Relaxed structures from a DFT study of a Si dangling bond (backed by two Si and one O) near the interface of La-doped HfO2/SiO2 on Si(001)

They can include metastable forms and reference structures, such as a clean host or a free molecule. Learned potentials proposed many of the starting structures, and made any amorphous part.

A reaction's end (H5Hf29La4O128Si122, net moment 1 μB), relaxed in r2SCAN:
288
Lattice="10.8885 0 0 0 10.8885 0 -0.2157 0.2866 38.3443" pbc="T T T"
Si 7.348 1.502 0.141
Si 6.427 6.605 0.317
Si 3.561 9.483 0.282
Si 1.647 7.018 0.449
Si 9.252 3.973 0.46
Si 4.295 4.353 0.506
Si 9.947 10.04 0.491
Si 0.687 0.964 0.599
Si 5.529 2.63 1.488
Si 5.323 8.33 1.512
Si -0.008 8.213 1.644
Si 8.013 5.512 1.697
Si 2.503 0.043 1.764
Si 8.252 0.095 1.79
Si 10.759 2.785 1.812
Si 2.778 5.53 1.849
Si 4.039 1.42 2.929
Si 6.727 4.06 3.03
Si 9.446 6.881 2.981
Si 6.733 9.6 2.952
Si 1.319 4.149 3.073
Si 4.088 6.988 3.098
Si 9.445 1.488 3.24
Si 1.26 9.538 3.159
Si 5.368 0.062 4.341
Si 2.703 2.771 4.377
Si 5.405 5.507 4.381
Si 10.809 5.526 4.38
Si 8.089 8.238 4.352
Si 10.82 0.059 4.491
Si 8.053 2.822 4.518
Si 2.67 8.236 4.487
Si 4.02 4.164 5.746
Si 1.341 1.422 5.788
Si 6.688 1.409 5.788
Si 9.47 4.186 5.794
Si 1.282 6.857 5.785
Si 6.776 6.856 5.753
Si 4.042 9.618 5.783
Si 9.428 9.578 5.775
Si 5.352 2.801 7.135
Si 10.835 2.798 7.12
Si 2.652 5.493 7.124
Si 5.398 8.223 7.11
Si 10.814 8.238 7.132
Si 8.081 10.94 7.126
Si 2.688 0.068 7.163
Si 8.123 5.532 7.162
Si 4.013 1.448 8.521
Si 9.453 1.423 8.47
Si 1.301 4.145 8.494
Si 6.74 4.149 8.493
Si 4.025 6.864 8.473
Si 9.478 6.894 8.518
Si 1.304 9.587 8.504
Si 6.741 9.586 8.495
Si -0.048 0.098 9.841
Si 5.405 0.089 9.845
Si -0.038 5.524 9.847
Si 2.629 2.784 9.871
Si 8.075 2.756 9.851
Si 5.379 5.511 9.854
Si 2.67 8.206 9.859
Si 8.101 8.243 9.862
Si 9.479 4.126 11.137
Si 4.008 4.132 11.202
Si 6.748 6.87 11.219
Si 4.046 9.611 11.168
Si 9.462 9.641 11.178
Si 1.283 1.445 11.268
Si 6.71 1.43 11.288
Si 1.331 6.835 11.256
Si 8.115 5.429 12.495
Si -0.058 8.28 12.497
Si 5.401 8.283 12.549
Si 5.268 2.778 12.645
Si 10.778 2.842 12.601
Si 2.681 5.414 12.633
Si 2.715 10.954 12.553
Si 8.141 10.976 12.605
Si 9.503 6.823 13.757
Si 6.715 4.137 13.905
Si 4.059 6.877 13.867
Si 1.313 9.633 13.862
Si 9.435 1.501 14.005
Si 6.778 9.615 13.956
Si 3.909 1.413 14.108
Si 1.301 4.052 14.077
Si 0.317 0.453 15.103
Si 0.236 5.844 15.147
Si 7.968 7.928 15.095
Si 2.49 8.047 15.128
Si 5.663 5.79 15.18
Si 5.623 0.293 15.299
Si 7.78 2.609 15.334
Si 1.982 2.162 15.433
O 6.826 6.878 15.642
O 1.352 6.963 15.577
O 6.704 1.439 15.774
O 8.893 8.384 16.368
H -0.089 10.84 16.434
O 3.188 8.574 16.507
O 10.479 5.435 16.584
O 8.226 3.405 16.692
O 5.053 10.47 16.658
H 3.621 5.028 16.993
O 2.009 2.339 17.104
H 3.069 4.604 17.262
Si 3.798 9.771 17.39
O 2.64 10.823 17.702
Si 8.897 8.316 17.969
Si 8.127 3.958 18.208
Si 10.507 5.63 18.169
Si 1.904 1.236 18.328
O 7.217 5.296 18.352
O 7.411 7.964 18.487
O 9.409 9.742 18.48
O 0.357 0.808 18.633
O 9.87 7.107 18.573
O 9.605 4.41 18.722
O 1.09 5.596 18.829
O 4.317 9.158 18.799
O 7.505 2.791 19.113
O 5.179 6.69 19.095
Si 6.801 6.621 19.195
Si 10.299 10.675 19.467
O 2.576 1.675 19.727
Si 4.269 7.843 19.769
O 5.724 0.965 19.901
O 2.796 7.215 20.048
Si 2.043 5.773 20.126
O 3.202 4.651 20.168
Si 6.559 2.27 20.308
O 0.325 9.561 20.263
O 9.373 0.58 20.489
O 5.581 3.549 20.701
O 7.286 6.67 20.734
O 2.877 9.875 20.888
O 5.105 8.454 21.04
Hf 4.753 10.588 21.084
O 0.583 3.099 21.252
Si 4.265 4.281 21.337
O 1.055 5.661 21.435
La 9.928 7.404 21.484
Si 1.411 9.773 21.497
O 9.481 4.996 21.572
O 8.464 9.18 21.649
Hf 2.113 1.946 21.672
O 7.449 2.086 21.656
Si 0.033 4.406 21.98
O 4.923 5.553 22.09
O 1.076 0.298 22.244
Hf 8.36 0.273 22.161
O 3.929 0.939 22.339
Hf 6.785 8.287 22.327
O 3.448 3.408 22.417
O 1.081 8.536 22.436
O 6.309 10.396 22.39
La 7.332 4.581 22.51
O 7.83 6.799 23.148
O 9.63 0.547 23.593
O -0.02 4.132 23.561
O 2.648 6.806 23.691
O 10.216 7.409 23.763
O 5.294 8.124 23.835
O 1.953 1.983 23.936
Hf 4.49 6.362 23.926
O 5.787 2.584 24.076
Hf 3.997 1.776 24.211
O 7.572 9.113 24.34
Hf 1.153 7.856 24.444
O 6.21 5.169 24.478
Hf 0.481 0.798 24.568
O 1.357 9.901 24.949
Hf 8.641 7.472 24.975
O 4.168 10.819 25.01
Hf 5.866 9.731 25.254
O 0.801 6.023 25.444
Hf 10.712 4.286 25.527
O 8.995 5.478 25.578
O 10.381 2.157 25.747
Hf 5.987 3.681 25.791
O 4.179 5.844 25.862
O 4.203 2.686 26.178
O 9.851 8.46 26.247
O 2.248 7.922 26.303
O 7.697 2.981 26.413
O 4.808 8.672 26.566
Hf 2.775 9.868 26.561
O 6.665 10.901 26.64
O 1.885 0.872 26.705
O 1.529 3.983 26.809
Hf 2.318 5.925 26.787
O 7.425 7.396 26.82
Hf 9.157 1.982 27.441
O 6.314 5.042 27.365
Hf 5.392 6.862 27.353
O 9.876 4.094 27.537
Hf 8.3 5.454 27.544
O 9.679 10.909 27.732
Hf 3.176 1.985 27.815
O 4.06 10.895 27.942
Hf 9.005 8.792 27.997
O 3.792 5.956 28.295
O 1.075 6.131 28.405
O 1.719 9.562 28.411
Hf 6.143 0.35 28.523
O 9.234 6.812 28.693
O -0.15 2.139 28.809
Hf 0.668 4.055 28.809
O 7.608 1.78 28.944
O 5.033 2.13 29.046
O 7.409 9.609 29.023
O 2.511 3.388 29.155
Hf 0.347 11.057 29.153
O 5.773 7.234 29.293
O 8.033 4.645 29.431
O 10.345 9.162 29.488
O 2.262 0.923 29.573
Hf 1.145 7.733 29.698
O 3.207 8.018 29.814
Hf 3.244 10.038 29.966
Hf 6.697 3.295 30.131
O 5.25 10.222 30.143
Hf 4.126 6.175 30.242
O 5.102 4.436 30.523
Hf 6.461 8.635 30.628
O -0.058 4.643 30.656
O 2.169 5.798 30.84
Hf 9.079 5.897 30.813
O 8.098 7.621 30.899
O -0.174 7.15 31.026
La 3.583 2.349 31.144
O -0.09 0.53 31.162
O 1.493 9.251 31.19
O 6.107 2.01 31.649
O 1.181 2.908 31.741
O 5.107 7.444 31.743
O 7.854 4.274 31.843
Si 1.338 4.687 31.8
O 3.35 10.891 31.86
La 9.764 8.973 31.987
Si 0.053 1.792 32.173
O 9.443 2.344 32.29
O 2.946 4.312 32.538
O 7.242 9.601 32.454
O 9.255 6.545 32.931
Si 8.483 3.391 33.057
Hf 2.287 9.696 33.057
O 0.663 5.239 33.153
Si 6.029 1.97 33.274
Si 4.628 7.442 33.309
O 3.095 7.93 33.354
O 4.822 3.042 33.615
O 0.532 1.331 33.678
O 4.799 5.869 33.742
O 5.765 0.465 33.807
Si 3.978 4.458 33.776
O 7.384 2.557 33.903
Si 10.144 5.611 33.871
O 0.3 9.727 33.87
Si 6.474 9.867 33.867
O 9.328 4.227 34.131
O 5.498 8.571 34.096
O 3.064 10.662 34.615
Si 0.05 11.088 34.767
O 9.429 0.542 35.249
O 3.255 4.457 35.193
O 7.402 9.89 35.21
O 10.506 6.195 35.328
Si 2.625 0.408 36.006
O 2.756 2.025 36.017
O 1.002 11.007 36.075
Si 8.251 10.824 36.226
Si 2.501 3.585 36.309
O 0.951 4.067 36.319
Si 0.098 5.414 36.656
O 7.258 0.983 37.018
O 3.477 10.645 37.236
H 6.851 7.41 37.425
O 9.051 9.966 37.355
O 9.697 4.994 37.517
O 0.974 6.481 37.475
H 0.828 1.81 37.632
O 3.154 3.941 37.723
O 8.029 3.119 38.199
O 5.096 5.755 38.193
O 2.421 8.478 38.225

A reaction's end (H5Hf29La4O128Si122, net moment 1 μB), relaxed in r2SCAN:
288
Lattice="10.8885 0 0 0 10.8885 0 -0.2157 0.2866 38.3443" pbc="T T T"
Si 7.36 1.511 0.139
Si 6.438 6.612 0.316
Si 3.572 9.492 0.284
Si 1.658 7.026 0.447
Si 9.262 3.981 0.461
Si 4.306 4.36 0.505
Si 9.959 10.049 0.49
Si 0.699 0.973 0.597
Si 5.542 2.637 1.485
Si 5.335 8.338 1.512
Si 0.003 8.221 1.643
Si 8.023 5.52 1.697
Si 2.513 0.052 1.765
Si 8.263 0.103 1.788
Si 10.77 2.793 1.811
Si 2.788 5.538 1.847
Si 4.051 1.43 2.927
Si 6.737 4.066 3.029
Si 9.457 6.89 2.979
Si 6.745 9.609 2.951
Si 1.33 4.157 3.071
Si 4.098 6.995 3.097
Si 9.456 1.496 3.238
Si 1.27 9.546 3.158
Si 5.379 0.071 4.34
Si 8.101 8.246 4.35
Si 2.716 2.782 4.374
Si 5.414 5.513 4.379
Si 10.82 5.536 4.378
Si 10.829 0.066 4.49
Si 8.064 2.83 4.516
Si 2.681 8.245 4.486
Si 4.028 4.176 5.748
Si 6.787 6.861 5.747
Si 1.356 1.429 5.78
Si 6.698 1.418 5.786
Si 9.482 4.194 5.79
Si 1.292 6.867 5.785
Si 4.054 9.627 5.78
Si 9.438 9.587 5.776
Si 8.09 0.061 7.126
Si -0.033 2.808 7.109
Si 5.36 2.809 7.131
Si 2.662 5.511 7.129
Si 5.411 8.228 7.104
Si 10.824 8.246 7.134
Si 2.696 0.074 7.16
Si 8.134 5.54 7.158
Si 9.477 1.433 8.455
Si 4.02 1.455 8.516
Si 1.311 4.157 8.492
Si 6.748 4.159 8.486
Si 4.035 6.886 8.479
Si 9.487 6.9 8.518
Si 1.313 9.594 8.507
Si 6.75 9.587 8.49
Si -0.038 0.106 9.841
Si 5.406 0.084 9.833
Si 8.101 2.768 9.823
Si -0.029 5.531 9.849
Si 5.388 5.525 9.85
Si 2.641 2.795 9.865
Si 2.681 8.228 9.877
Si 8.113 8.25 9.863
Si 9.473 4.142 11.135
Si 6.747 1.419 11.23
Si 4.026 4.135 11.195
Si 6.751 6.886 11.22
Si 9.478 9.645 11.18
Si 4.041 9.655 11.203
Si 1.284 1.468 11.262
Si 1.346 6.834 11.262
Si 8.119 5.446 12.501
Si -0.032 8.294 12.499
Si 2.717 0.149 12.593
Si 5.348 2.772 12.569
Si 10.765 2.846 12.59
Si 2.692 5.401 12.643
Si 5.391 8.29 12.552
Si 8.131 10.967 12.595
Si 9.504 6.851 13.755
Si 6.719 4.144 13.899
Si 4.061 6.876 13.872
Si 1.328 9.662 13.875
Si 9.416 1.504 13.986
Si 6.76 9.622 13.962
Si 1.275 4.045 14.075
Si 3.994 1.607 14.229
Si 0.221 0.398 15.135
H 4.23 2.881 15.093
Si 0.23 5.859 15.143
Si 7.948 7.925 15.101
Si 2.497 8.057 15.13
Si 5.649 5.779 15.201
Si 5.642 0.321 15.323
Si 7.789 2.62 15.338
Si 1.822 2.135 15.476
O 6.817 6.869 15.65
O 1.36 6.965 15.574
O 6.77 1.415 15.811
H 5.056 5.223 16.442
O 8.875 8.378 16.375
H 10.656 10.754 16.438
O 3.19 8.587 16.512
O 10.47 5.449 16.577
O 8.231 3.429 16.691
O 5.063 10.478 16.671
O 1.94 2.355 17.127
Si 3.8 9.787 17.393
O 2.644 10.848 17.695
Si 8.888 8.309 17.976
Si 8.134 3.962 18.214
Si 10.511 5.633 18.163
Si 1.885 1.237 18.343
O 7.225 5.297 18.374
O 7.404 7.964 18.501
O 9.399 9.733 18.491
O 0.347 0.788 18.643
O 9.867 7.104 18.578
O 9.616 4.408 18.722
O 1.104 5.601 18.802
O 4.308 9.17 18.805
O 7.509 2.79 19.113
O 5.173 6.695 19.1
Si 6.795 6.622 19.206
Si 10.285 10.665 19.481
O 2.565 1.677 19.737
Si 4.263 7.85 19.77
O 5.717 0.971 19.904
O 2.789 7.222 20.044
Si 2.042 5.776 20.11
O 3.204 4.658 20.155
Si 6.557 2.274 20.307
O 0.311 9.555 20.282
O 9.361 0.578 20.497
O 5.581 3.556 20.697
O 7.274 6.673 20.748
O 2.865 9.884 20.893
O 5.095 8.459 21.044
Hf 4.745 10.593 21.085
O 0.574 3.095 21.258
Si 4.26 4.286 21.33
O 1.048 5.662 21.414
La 9.922 7.406 21.492
Si 1.403 9.773 21.51
O 9.476 4.996 21.582
Hf 2.106 1.947 21.683
O 7.443 2.09 21.658
O 8.455 9.18 21.656
Si 0.032 4.41 21.979
O 4.913 5.557 22.09
Hf 8.348 0.274 22.168
O 1.066 0.298 22.259
O 3.923 0.94 22.345
Hf 6.776 8.288 22.332
O 3.441 3.411 22.408
O 1.083 8.535 22.45
O 6.3 10.398 22.393
La 7.323 4.584 22.512
O 7.822 6.8 23.155
O 9.618 0.549 23.599
O 0 4.152 23.564
O 2.634 6.797 23.71
O 10.211 7.409 23.767
O 5.284 8.124 23.84
O 1.951 1.985 23.943
Hf 4.481 6.361 23.93
O 5.784 2.583 24.079
Hf 3.995 1.775 24.218
O 7.565 9.114 24.343
O 6.2 5.167 24.479
Hf 1.143 7.861 24.458
Hf 0.473 0.799 24.566
Hf 8.636 7.472 24.979
O 1.352 9.907 24.96
O 4.164 10.82 25.018
Hf 5.864 9.731 25.26
Hf 10.712 4.292 25.529
O 0.786 6.037 25.468
O 8.988 5.476 25.578
O 10.382 2.163 25.746
Hf 5.987 3.681 25.795
O 4.179 5.848 25.869
O 4.203 2.686 26.183
O 9.852 8.462 26.245
O 2.249 7.928 26.311
O 7.697 2.975 26.413
O 4.809 8.674 26.574
Hf 2.775 9.873 26.569
O 6.665 10.903 26.643
O 1.883 0.873 26.727
O 1.529 3.99 26.81
Hf 2.318 5.931 26.793
O 7.427 7.398 26.824
Hf 9.16 1.984 27.443
O 6.317 5.042 27.367
Hf 5.394 6.863 27.357
O 9.876 4.097 27.539
Hf 8.302 5.458 27.549
O 9.685 10.912 27.73
Hf 3.182 1.987 27.825
O 4.066 10.897 27.949
Hf 9.013 8.795 28
O 3.794 5.96 28.302
O 1.08 6.134 28.413
O 1.728 9.563 28.421
Hf 6.148 0.352 28.527
O 9.239 6.816 28.695
O -0.146 2.143 28.81
Hf 0.671 4.058 28.811
O 7.614 1.783 28.947
O 7.415 9.611 29.024
O 5.039 2.132 29.052
Hf 0.356 11.061 29.15
O 2.514 3.392 29.159
O 5.78 7.234 29.297
O 8.035 4.65 29.436
O 10.353 9.167 29.489
O 2.27 0.927 29.582
Hf 1.154 7.735 29.706
O 3.217 8.022 29.823
Hf 3.252 10.041 29.974
Hf 6.704 3.297 30.136
O 5.258 10.225 30.148
Hf 4.133 6.177 30.248
O 5.109 4.437 30.528
Hf 6.468 8.637 30.631
O -0.052 4.647 30.659
O 2.175 5.804 30.846
Hf 9.085 5.9 30.818
O 8.107 7.626 30.902
O -0.169 7.154 31.029
O -0.083 0.533 31.16
La 3.59 2.351 31.151
O 1.499 9.251 31.199
O 6.114 2.012 31.654
O 1.189 2.911 31.743
O 5.117 7.447 31.748
O 7.862 4.274 31.847
Si 1.345 4.69 31.802
O 3.358 10.891 31.866
La 9.772 8.978 31.989
Si 0.062 1.793 32.174
O 9.451 2.343 32.296
O 2.954 4.316 32.541
O 7.25 9.604 32.456
O 9.259 6.545 32.933
Si 8.491 3.392 33.062
Hf 2.296 9.696 33.064
O 0.67 5.241 33.156
Si 6.036 1.972 33.279
Si 4.639 7.444 33.315
O 3.105 7.93 33.361
O 4.829 3.044 33.62
O 0.545 1.331 33.677
O 4.811 5.87 33.745
O 5.772 0.467 33.812
Si 3.986 4.461 33.779
O 7.392 2.559 33.908
Si 10.151 5.613 33.873
O 0.308 9.728 33.876
Si 6.483 9.87 33.87
O 9.336 4.228 34.135
O 5.509 8.573 34.1
O 3.074 10.664 34.62
Si 0.06 11.091 34.769
O 9.438 0.548 35.248
O 3.262 4.464 35.194
O 7.412 9.895 35.212
O 10.513 6.201 35.329
Si 2.634 0.415 36.008
O 2.764 2.032 36.016
O 1.011 11.014 36.077
Si 8.261 10.831 36.226
Si 2.509 3.591 36.31
O 0.959 4.073 36.322
Si 0.108 5.423 36.656
O 7.268 0.99 37.017
O 3.488 10.656 37.24
H 6.862 7.417 37.424
O 9.062 9.973 37.355
O 9.708 5.005 37.52
O 0.986 6.491 37.472
H 0.84 1.821 37.631
O 3.164 3.946 37.724
O 8.042 3.127 38.196
O 5.106 5.763 38.191
O 2.433 8.486 38.225

A reaction's end (H5Hf29La4O128Si122, net moment 1 μB), relaxed in r2SCAN:
288
Lattice="10.8885 0 0 0 10.8885 0 -0.2157 0.2866 38.3443" pbc="T T T"
Si 7.345 1.505 0.141
Si 6.423 6.608 0.319
Si 3.557 9.485 0.284
Si 9.248 3.976 0.46
Si 4.292 4.356 0.507
Si 1.643 7.02 0.45
Si 9.944 10.044 0.492
Si 0.684 0.967 0.6
Si 5.526 2.633 1.489
Si 5.319 8.333 1.514
Si 10.876 8.216 1.646
Si 8.01 5.515 1.698
Si 2.499 0.046 1.766
Si 8.248 0.098 1.79
Si 10.755 2.788 1.813
Si 2.773 5.533 1.851
Si 4.034 1.423 2.931
Si 6.722 4.063 3.031
Si 9.441 6.884 2.982
Si 6.729 9.604 2.953
Si 1.314 4.152 3.074
Si 4.082 6.991 3.1
Si 9.44 1.492 3.24
Si 1.254 9.541 3.16
Si 5.363 0.066 4.343
Si 2.697 2.775 4.378
Si 5.399 5.51 4.382
Si 10.803 5.529 4.382
Si 8.084 8.241 4.353
Si 10.814 0.062 4.492
Si 8.047 2.825 4.519
Si 2.665 8.239 4.489
Si 4.014 4.167 5.748
Si 1.335 1.426 5.79
Si 6.682 1.413 5.79
Si 9.464 4.189 5.795
Si 1.276 6.86 5.787
Si 6.77 6.859 5.755
Si 4.037 9.622 5.784
Si 9.422 9.582 5.777
Si 8.074 0.055 7.128
Si 5.346 2.804 7.136
Si 10.829 2.801 7.122
Si 2.646 5.497 7.127
Si 5.392 8.227 7.113
Si 10.808 8.241 7.134
Si 2.682 0.072 7.164
Si 8.117 5.535 7.164
Si 9.447 1.427 8.472
Si 4.007 1.452 8.524
Si 1.294 4.148 8.497
Si 6.734 4.151 8.495
Si 4.018 6.867 8.476
Si 9.471 6.897 8.52
Si 1.298 9.59 8.505
Si 6.734 9.59 8.497
Si -0.054 0.101 9.842
Si 5.398 0.092 9.849
Si -0.046 5.528 9.85
Si 2.623 2.788 9.874
Si 8.068 2.759 9.854
Si 5.372 5.514 9.855
Si 2.662 8.21 9.861
Si 8.094 8.246 9.864
Si 9.469 4.129 11.14
Si 4.002 4.136 11.205
Si 6.741 6.872 11.221
Si 4.038 9.614 11.171
Si 9.455 9.645 11.178
Si 1.277 1.448 11.269
Si 6.703 1.434 11.292
Si 1.321 6.84 11.258
Si 8.103 5.43 12.5
Si -0.069 8.285 12.499
Si 5.394 8.284 12.55
Si 10.771 2.844 12.601
Si 2.673 5.42 12.633
Si 2.708 10.958 12.557
Si 8.135 10.979 12.609
Si 5.261 2.783 12.651
Si 9.49 6.827 13.758
Si 6.702 4.143 13.919
Si 4.048 6.883 13.87
Si 1.301 9.639 13.864
Si 9.43 1.507 14.007
Si 6.772 9.614 13.957
Si 3.902 1.417 14.113
Si 1.294 4.058 14.074
Si 0.311 0.461 15.107
Si 0.228 5.849 15.142
Si 7.953 7.924 15.102
Si 2.478 8.055 15.129
Si 5.638 5.792 15.196
Si 5.62 0.294 15.296
Si 7.776 2.612 15.339
Si 1.975 2.172 15.437
O 1.348 6.962 15.581
O 6.805 6.88 15.653
O 6.708 1.433 15.772
O 8.886 8.38 16.37
H 10.794 10.849 16.438
O 3.175 8.587 16.507
O 10.464 5.438 16.575
O 8.225 3.398 16.702
O 5.053 10.472 16.657
O 1.996 2.358 17.106
Si 3.794 9.781 17.389
H 5.071 2.75 17.55
H 4.657 3.351 17.697
O 2.644 10.843 17.698
Si 8.904 8.316 17.972
Si 8.138 3.959 18.217
Si 10.517 5.632 18.16
Si 1.904 1.252 18.328
O 7.228 5.297 18.358
O 7.421 7.966 18.499
O 9.419 9.744 18.476
O 0.36 0.815 18.639
O 9.883 7.109 18.573
O 9.619 4.412 18.723
O 1.111 5.596 18.797
O 4.314 9.164 18.795
O 7.528 2.795 19.134
O 5.184 6.695 19.088
Si 6.806 6.622 19.198
Si 10.303 10.678 19.468
O 2.579 1.686 19.727
Si 4.272 7.847 19.763
O 5.736 0.965 19.904
O 2.8 7.219 20.038
Si 2.051 5.773 20.105
O 3.216 4.657 20.151
Si 6.567 2.271 20.316
O 0.328 9.564 20.265
O 9.372 0.578 20.491
O 5.588 3.55 20.706
O 7.283 6.668 20.74
O 2.879 9.882 20.89
O 5.107 8.458 21.035
Hf 4.757 10.592 21.085
O 0.58 3.094 21.251
Si 4.267 4.284 21.33
O 1.057 5.659 21.409
La 9.931 7.405 21.484
Si 1.414 9.774 21.499
O 9.484 4.997 21.576
O 8.463 9.178 21.648
Hf 2.115 1.947 21.672
O 7.451 2.085 21.668
Si 0.039 4.408 21.973
O 4.922 5.556 22.087
O 1.078 0.298 22.249
Hf 8.362 0.271 22.164
O 3.933 0.945 22.338
Hf 6.785 8.285 22.326
O 3.443 3.414 22.407
O 1.087 8.535 22.436
O 6.309 10.395 22.395
La 7.333 4.583 22.511
O 7.831 6.799 23.149
O 9.632 0.544 23.595
O 0.001 4.147 23.558
O 2.643 6.798 23.695
O 10.218 7.412 23.762
O 5.291 8.124 23.832
O 1.956 1.985 23.937
Hf 4.488 6.361 23.925
O 5.786 2.59 24.075
Hf 3.998 1.777 24.212
O 7.573 9.112 24.339
Hf 1.153 7.858 24.446
O 6.21 5.172 24.478
Hf 0.484 0.799 24.567
Hf 8.643 7.472 24.975
O 1.359 9.903 24.95
O 4.168 10.821 25.009
Hf 5.868 9.732 25.251
Hf 10.715 4.289 25.523
O 0.795 6.032 25.454
O 8.995 5.476 25.573
O 10.382 2.161 25.742
Hf 5.987 3.685 25.791
O 4.181 5.844 25.862
O 4.204 2.687 26.178
O 9.854 8.462 26.245
O 2.253 7.924 26.302
O 7.698 2.982 26.412
O 4.812 8.674 26.564
Hf 2.778 9.87 26.561
O 6.666 10.903 26.637
O 1.885 0.873 26.708
O 1.531 3.986 26.806
Hf 2.32 5.928 26.787
O 7.429 7.397 26.82
Hf 9.16 1.984 27.438
O 6.316 5.043 27.366
Hf 5.395 6.864 27.352
O 9.879 4.096 27.534
Hf 8.302 5.455 27.542
O 9.682 10.911 27.728
Hf 3.178 1.987 27.816
O 4.063 10.896 27.942
Hf 9.009 8.793 27.996
O 3.794 5.959 28.295
O 1.079 6.133 28.406
O 1.723 9.563 28.411
Hf 6.146 0.351 28.521
O 9.237 6.813 28.691
O -0.148 2.141 28.806
Hf 0.67 4.057 28.807
O 7.611 1.782 28.941
O 5.036 2.132 29.045
O 7.411 9.61 29.02
Hf 0.351 11.059 29.149
O 2.513 3.39 29.154
O 5.776 7.236 29.292
O 8.036 4.646 29.429
O 10.349 9.164 29.486
O 2.266 0.925 29.572
Hf 1.149 7.734 29.699
O 3.211 8.021 29.815
Hf 3.248 10.04 29.967
Hf 6.7 3.296 30.129
O 5.253 10.225 30.142
Hf 4.129 6.176 30.242
O 5.105 4.437 30.521
Hf 6.464 8.637 30.627
O -0.055 4.645 30.655
O 2.172 5.801 30.84
Hf 9.082 5.899 30.811
O 8.102 7.624 30.896
O -0.172 7.152 31.024
La 3.586 2.351 31.144
O -0.087 0.532 31.159
O 1.496 9.252 31.191
O 6.109 2.012 31.648
O 1.184 2.91 31.74
O 5.111 7.445 31.743
O 7.856 4.275 31.841
Si 1.341 4.689 31.799
O 3.353 10.892 31.86
La 9.767 8.975 31.986
Si 0.056 1.793 32.171
O 9.445 2.344 32.287
O 2.949 4.313 32.537
O 7.245 9.602 32.453
O 9.256 6.546 32.929
Si 8.486 3.392 33.054
Hf 2.29 9.698 33.058
O 0.666 5.242 33.152
Si 6.031 1.972 33.273
Si 4.631 7.444 33.309
O 3.098 7.932 33.354
O 4.824 3.043 33.614
O 0.533 1.333 33.677
O 4.801 5.871 33.742
O 5.767 0.467 33.806
Si 3.98 4.459 33.776
O 7.387 2.559 33.902
Si 10.146 5.612 33.869
O 0.302 9.729 33.87
Si 6.476 9.869 33.865
O 9.332 4.227 34.128
O 5.501 8.573 34.095
O 3.066 10.664 34.617
Si 0.051 11.09 34.766
O 9.429 0.544 35.249
O 3.256 4.458 35.192
O 7.403 9.893 35.209
O 10.505 6.196 35.327
Si 2.625 0.411 36.007
O 2.756 2.028 36.019
O 1.002 11.011 36.074
Si 8.251 10.827 36.226
Si 2.5 3.587 36.308
O 0.95 4.069 36.318
Si 0.096 5.416 36.655
O 7.258 0.986 37.017
O 3.475 10.647 37.238
H 6.847 7.414 37.427
O 9.05 9.969 37.356
O 9.695 4.995 37.516
O 0.97 6.484 37.476
H 0.825 1.813 37.632
O 3.151 3.945 37.723
O 8.025 3.123 38.199
O 5.093 5.759 38.194
O 2.417 8.481 38.226
